Relaxed structures: Au(001) on CuAlO2(01−12) (delafossite structure)

The metal film is strained to fit the substrate, and the learned potential PET-MAD placed it. DFT then relaxed the substrate's upper half and the film's two nearest planes, with the rest of the film rigid.

The interface (20 Al, 40 Au, 20 Cu and 40 O atoms), relaxed in r2SCAN+rVV10:
120
Lattice="2.8356 5.8723 0 -11.3422 5.8723 0 0 0 27.7013" pbc="T T F"
O -5.672 3.139 5.5
O -2.836 3.139 5.5
O -0.001 3.139 5.5
O -8.507 9.011 5.5
O -5.672 9.011 5.5
Cu 0 1.36 6.016
Cu -8.507 7.232 6.016
Cu -5.671 7.232 6.016
Cu -2.836 7.232 6.016
Cu 0 7.232 6.016
Al -7.089 4.103 6.074
Al -4.254 4.103 6.074
Al -1.418 4.103 6.074
Al 1.417 4.103 6.074
Al -7.089 9.975 6.074
O -8.507 5.404 6.423
O -5.671 5.404 6.423
O -2.836 5.404 6.423
O 0 5.404 6.423
O -8.507 11.276 6.423
O -7.089 3.844 7.895
O -4.254 3.844 7.895
O -1.418 3.844 7.895
O 1.418 3.844 7.895
O -7.089 9.716 7.895
Al -8.507 5.018 8.34
Al -5.671 5.018 8.34
Al -2.836 5.018 8.34
Al 0 5.018 8.34
Al -8.507 10.89 8.34
Cu -1.418 2.053 8.383
Cu -9.925 7.926 8.383
Cu -7.089 7.926 8.383
Cu -4.253 7.926 8.383
Cu -1.418 7.926 8.383
O -9.924 6.143 8.871
O -7.089 6.143 8.871
O -4.253 6.143 8.871
O -1.418 6.143 8.871
O 1.418 6.143 8.871
O -8.506 4.542 10.218
O -5.671 4.547 10.219
O -2.837 4.542 10.216
O 0.001 4.538 10.215
O -8.508 10.415 10.216
Cu -2.842 2.756 10.673
Cu 0.001 2.753 10.681
Al -9.927 5.673 10.728
Al -7.087 5.684 10.729
Al -4.256 5.684 10.73
Al -1.416 5.67 10.724
Al 1.417 5.673 10.726
Cu -8.51 8.63 10.676
Cu -5.667 8.63 10.698
Cu -2.834 8.634 10.688
O -0.004 0.974 11.186
O -5.671 6.849 11.205
O -2.833 6.846 11.17
O 0.005 6.847 11.171
O -8.513 6.851 11.176
O -9.928 5.298 12.629
O -7.102 5.3 12.625
O -4.24 5.297 12.631
O -1.409 5.296 12.624
O 1.408 5.297 12.628
Al -0.008 0.664 13.021
Al -8.517 6.548 13.004
Al -2.821 6.546 13.003
Al -0.003 6.557 13.004
Cu -4.245 3.51 13.139
Al -5.669 6.524 13.062
Cu -4.271 9.395 13.182
Cu 1.402 3.537 13.293
Cu -1.402 3.551 13.34
Cu -7.085 9.416 13.283
O -1.418 1.697 13.542
O -9.933 7.566 13.527
O -7.103 7.576 13.509
O -4.237 7.582 13.503
O -1.415 7.588 13.474
Au -1.803 5.14 15.71
Au -5.164 9.902 15.678
Au -9.043 10.458 15.652
Au -0.019 2.974 15.802
Au -4.026 3.416 15.796
Au -5.732 5.666 15.769
Au -9.673 6.311 15.855
Au 0.511 6.806 15.881
Au -3.5 7.447 15.896
Au -7.385 8.12 15.88
Au -0.314 0.763 17.845
Au -2.034 3.071 17.838
Au -1.479 7.203 17.838
Au -9.408 8.393 17.842
Au -6.034 3.66 17.852
Au 0.241 4.855 17.886
Au -3.738 5.407 17.881
Au -7.696 6.015 17.863
Au -5.45 7.788 17.881
Au -7.141 10.142 17.854
Au -0.055 2.785 19.918
Au -4.024 3.372 19.918
Au -1.756 5.134 19.918
Au -5.726 5.721 19.918
Au -9.695 6.309 19.918
Au 0.513 6.896 19.918
Au -3.457 7.483 19.918
Au -7.427 8.07 19.918
Au -5.158 9.832 19.918
Au -9.128 10.419 19.918
Au -0.338 0.73 21.968
Au -2.039 3.079 21.968
Au -6.009 3.666 21.968
Au 0.229 4.84 21.968
Au -3.741 5.428 21.968
Au -7.71 6.015 21.968
Au -1.472 7.189 21.968
Au -5.442 7.777 21.968
Au -9.412 8.364 21.968
Au -7.143 10.126 21.968

The substrate's slab alone (20 Al, 20 Cu and 40 O atoms), relaxed in r2SCAN+rVV10:
80
Lattice="2.8356 5.8723 0 -11.3422 5.8723 0 0 0 27.7013" pbc="T T F"
O -5.672 3.139 5.5
O -2.836 3.139 5.5
O -0.001 3.139 5.5
O -8.507 9.011 5.5
O -5.672 9.011 5.5
Cu 0 1.36 6.016
Cu -8.507 7.232 6.016
Cu -5.671 7.232 6.016
Cu -2.836 7.232 6.016
Cu 0 7.232 6.016
Al -7.089 4.103 6.074
Al -4.254 4.103 6.074
Al -1.418 4.103 6.074
Al 1.417 4.103 6.074
Al -7.089 9.975 6.074
O -8.507 5.404 6.423
O -5.671 5.404 6.423
O -2.836 5.404 6.423
O 0 5.404 6.423
O -8.507 11.276 6.423
O -7.089 3.844 7.895
O -4.254 3.844 7.895
O -1.418 3.844 7.895
O 1.418 3.844 7.895
O -7.089 9.716 7.895
Al -8.507 5.018 8.34
Al -5.671 5.018 8.34
Al -2.836 5.018 8.34
Al 0 5.018 8.34
Al -8.507 10.89 8.34
Cu -1.418 2.053 8.383
Cu -9.925 7.926 8.383
Cu -7.089 7.926 8.383
Cu -4.253 7.926 8.383
Cu -1.418 7.926 8.383
O -9.924 6.143 8.871
O -7.089 6.143 8.871
O -4.253 6.143 8.871
O -1.418 6.143 8.871
O 1.418 6.143 8.871
O -8.507 4.543 10.214
O -5.671 4.543 10.214
O -2.836 4.543 10.214
O 0 4.543 10.214
O -8.507 10.415 10.214
Cu -2.836 2.759 10.691
Cu 0 2.759 10.691
Al -9.925 5.667 10.732
Al -7.089 5.667 10.732
Al -4.254 5.667 10.732
Al -1.418 5.667 10.732
Al 1.417 5.667 10.732
Cu -8.507 8.632 10.691
Cu -5.671 8.632 10.691
Cu -2.836 8.632 10.691
O 0 0.969 11.174
O -8.507 6.841 11.174
O -5.671 6.841 11.174
O -2.836 6.841 11.174
O 0 6.841 11.174
O -9.925 5.286 12.651
O -7.089 5.286 12.651
O -4.254 5.286 12.651
O -1.418 5.286 12.651
O 1.417 5.286 12.651
Al 0 0.713 12.997
Al -8.507 6.585 12.997
Al -5.671 6.585 12.997
Al -2.836 6.585 12.997
Al 0 6.585 12.997
Cu -4.254 3.457 13.057
Cu -1.418 3.457 13.057
Cu 1.417 3.457 13.057
Cu -7.089 9.329 13.057
Cu -4.254 9.329 13.057
O -1.418 1.678 13.57
O -9.925 7.55 13.57
O -7.089 7.55 13.57
O -4.254 7.55 13.57
O -1.418 7.55 13.57

The strained film alone (40 Au atoms), relaxed in r2SCAN+rVV10:
40
Lattice="2.8356 5.8723 0 -11.3422 5.8723 0 0 0 27.7013" pbc="T T F"
Au -0.061 2.74 15.791
Au -4.031 3.327 15.791
Au -1.762 5.089 15.791
Au -5.732 5.676 15.791
Au -9.702 6.264 15.791
Au 0.506 6.851 15.791
Au -3.463 7.438 15.791
Au -7.433 8.025 15.791
Au -5.165 9.787 15.791
Au -9.134 10.374 15.791
Au -0.342 0.686 17.835
Au -2.043 3.035 17.835
Au -6.013 3.622 17.835
Au 0.225 4.797 17.835
Au -3.745 5.384 17.835
Au -7.714 5.971 17.835
Au -1.476 7.146 17.835
Au -5.446 7.733 17.835
Au -9.416 8.32 17.835
Au -7.147 10.082 17.835
Au -0.052 2.747 19.881
Au -4.021 3.334 19.881
Au -1.753 5.096 19.881
Au -5.723 5.683 19.881
Au -9.692 6.271 19.881
Au 0.516 6.858 19.881
Au -3.454 7.445 19.881
Au -7.424 8.032 19.881
Au -5.155 9.794 19.881
Au -9.125 10.381 19.881
Au -0.335 0.692 21.931
Au -2.036 3.041 21.931
Au -6.006 3.628 21.931
Au 0.232 4.802 21.931
Au -3.738 5.39 21.931
Au -7.707 5.977 21.931
Au -1.469 7.151 21.931
Au -5.439 7.739 21.931
Au -9.409 8.326 21.931
Au -7.14 10.088 21.931
